Relaxed crystal structures

LiMgFeF6 (P42nm), relaxed in r2SCAN+U:
{"group": "P4_2nm", "cell": {"a": 4.634, "c": 9.051}, "sites": [["Li", "2a", 0, 0, 0], ["Mg", "2a", 0, 0, 0.3305], ["Fe", "2a", 0, 0, 0.6665], ["F", "4c", 0.3073, 0.3073, 0.0024], ["F", "4c", 0.3017, 0.3017, 0.3258], ["F", "4c", 0.2965, 0.2965, 0.6691]]}

LuFeF6 (R-3), relaxed in r2SCAN+U:
{"group": "R-3", "cell": {"a": 5.455, "c": 14.148}, "sites": [["Fe", "3a", 0, 0, 0], ["Lu", "3b", 0, 0, 0.5], ["F", "18f", 0.0623, 0.3153, 0.0794]]}
